Relaxed structures: R-3m B(10-11) on F-43m BN(111)A

1 cell of B(10-11) on 4 of BN(111)A, with [01-1-1] along [10-1]; the film is strained by +4.3% and +0.4% in the plane and −0.6% along its normal. The learned potential PET-MAD placed the film on the substrate, for up to three pairs of terminations. DFT then relaxed up to 6 Å on each side of the interface, with the rest of the substrate held and the rest of the film rigid, and the same atoms of each slab alone.

The interface (B84N36), relaxed in r2SCAN+rVV10:
120
Lattice="5.1061 0 0 2.5531 4.422 0 0 0 48" pbc="T T F"
N 0.009 0.008 7.271
N 2.545 0.007 7.273
N 1.276 2.204 7.274
B 1.278 0.739 7.69
B 3.83 0.449 7.773
B 2.302 3.096 7.77
B 5.358 3.095 7.773
N 1.278 0.737 9.343
N 3.831 0.761 9.301
N 2.576 2.936 9.3
N 5.086 2.936 9.301
B 2.543 1.467 9.822
B 5.119 1.468 9.822
B 3.831 3.698 9.822
B 6.385 3.684 9.841
N 2.553 1.474 11.385
N 5.106 1.474 11.385
N 3.83 3.685 11.385
N 6.383 3.685 11.385
B 0 0 11.906
B 2.553 0 11.906
B 1.277 2.211 11.906
B 3.83 2.211 11.906
N 0 0 13.47
N 2.553 0 13.47
N 1.277 2.211 13.47
N 3.83 2.211 13.47
B 1.276 0.737 13.991
B 3.83 0.737 13.991
B 2.553 2.948 13.991
B 5.106 2.948 13.991
N 1.276 0.737 15.554
N 3.83 0.737 15.554
N 2.553 2.948 15.554
N 5.106 2.948 15.554
B 2.553 1.474 16.075
B 5.106 1.474 16.075
B 3.83 3.685 16.075
B 6.383 3.685 16.075
N 2.553 1.474 17.639
N 5.106 1.474 17.639
N 3.83 3.685 17.639
N 6.383 3.685 17.639
B 0 0 18.16
B 2.553 0 18.16
B 1.277 2.211 18.16
B 3.83 2.211 18.16
N 0 0 19.723
N 2.553 0 19.723
N 1.277 2.211 19.723
N 3.83 2.211 19.723
B 1.276 0.737 20.244
B 3.83 0.737 20.244
B 2.553 2.948 20.244
B 5.106 2.948 20.244
N 1.269 0.738 21.805
N 3.828 0.736 21.811
N 2.56 2.937 21.808
N 5.111 2.959 21.801
B 2.549 1.45 22.329
B 5.09 1.492 22.31
B 3.83 3.687 22.346
B 6.407 3.69 22.322
N 5.088 1.528 23.864
N 3.83 3.687 23.886
N 6.449 3.67 23.906
N 2.526 1.422 23.96
B 1.284 2.2 24.142
B 0.099 0.111 24.476
B 3.729 2.251 24.478
B 5.146 4.254 24.524
N 0.367 0.51 25.917
B 3.682 2.462 26.227
B 5.133 3.539 26.171
B 5.094 1.678 26.685
B 3.641 4.075 26.805
B 6.115 2.893 27.578
B 2.667 0 27.654
B 3.582 1.415 27.677
B 2.698 2.886 27.679
B 5.162 1.645 28.493
B 3.677 4.173 28.559
B 5.26 3.375 29.017
B 3.694 2.465 29.128
B 5.262 0.407 30.125
B 6.261 3.932 30.239
B 3.795 1.251 30.729
B 2.709 3.128 30.725
B 5.374 1.503 31.572
B 6.278 2.92 31.649
B 3.706 4.379 31.569
B 2.838 0.045 31.651
B 3.833 1.294 32.496
B 2.748 3.17 32.491
B 5.377 0.48 32.993
B 6.37 3.994 33.093
B 2.821 1.956 34.115
B 1.261 1.049 34.216
B 2.802 0.234 34.715
B 6.441 2.778 34.719
B 1.264 0.025 35.639
B 3.799 1.484 35.56
B 5.483 1.572 35.642
B 2.913 3.03 35.562
B 2.841 0.275 36.481
B 6.479 2.822 36.487
B 2.936 2.018 36.963
B 1.359 1.112 37.076
B 5.514 3.51 38.047
B 3.96 2.614 38.152
B 5.495 1.824 38.625
B 4.043 4.338 38.624
B 3.057 0.179 39.498
B 6.506 3.047 39.498
B 3.973 1.563 39.557
B 3.057 3.149 39.559
B 1.45 0.063 40.397
B 5.601 1.717 40.396
B 4.111 2.7 40.835
B 5.484 3.494 40.797

The strained slab of R-3m B(10-11) alone (B48), relaxed in r2SCAN+rVV10:
48
Lattice="5.1061 0 0 2.5531 4.422 0 0 0 28" pbc="T T F"
B 3.763 2.466 6.779
B 5.13 3.255 6.753
B 5.222 1.502 7.175
B 3.658 4.211 7.175
B 6.186 2.809 8.026
B 5.272 4.393 8.025
B 3.636 1.362 8.078
B 2.744 2.908 8.078
B 5.195 1.62 8.96
B 3.746 4.129 8.959
B 5.295 3.351 9.432
B 3.74 2.453 9.54
B 5.309 0.409 10.52
B 6.303 3.934 10.635
B 3.843 1.254 11.124
B 2.758 3.131 11.12
B 2.886 0.048 12.047
B 5.422 1.506 11.967
B 6.326 2.922 12.044
B 3.755 4.381 11.964
B 3.882 1.297 12.892
B 2.796 3.173 12.886
B 0.319 0.483 13.388
B 6.419 3.997 13.488
B 2.869 1.959 14.511
B 1.309 1.052 14.612
B 2.85 0.237 15.11
B 6.489 2.781 15.115
B 1.312 0.028 16.035
B 3.847 1.487 15.955
B 5.532 1.575 16.037
B 2.961 3.033 15.958
B 2.889 0.278 16.877
B 6.527 2.825 16.882
B 2.984 2.021 17.359
B 1.408 1.115 17.471
B 5.563 3.513 18.443
B 4.008 2.616 18.548
B 5.543 1.827 19.02
B 4.092 4.341 19.019
B 3.105 0.182 19.893
B 6.554 3.05 19.893
B 4.021 1.566 19.952
B 3.105 3.152 19.954
B 1.499 0.066 20.792
B 5.65 1.72 20.791
B 4.159 2.702 21.23
B 5.532 3.497 21.192
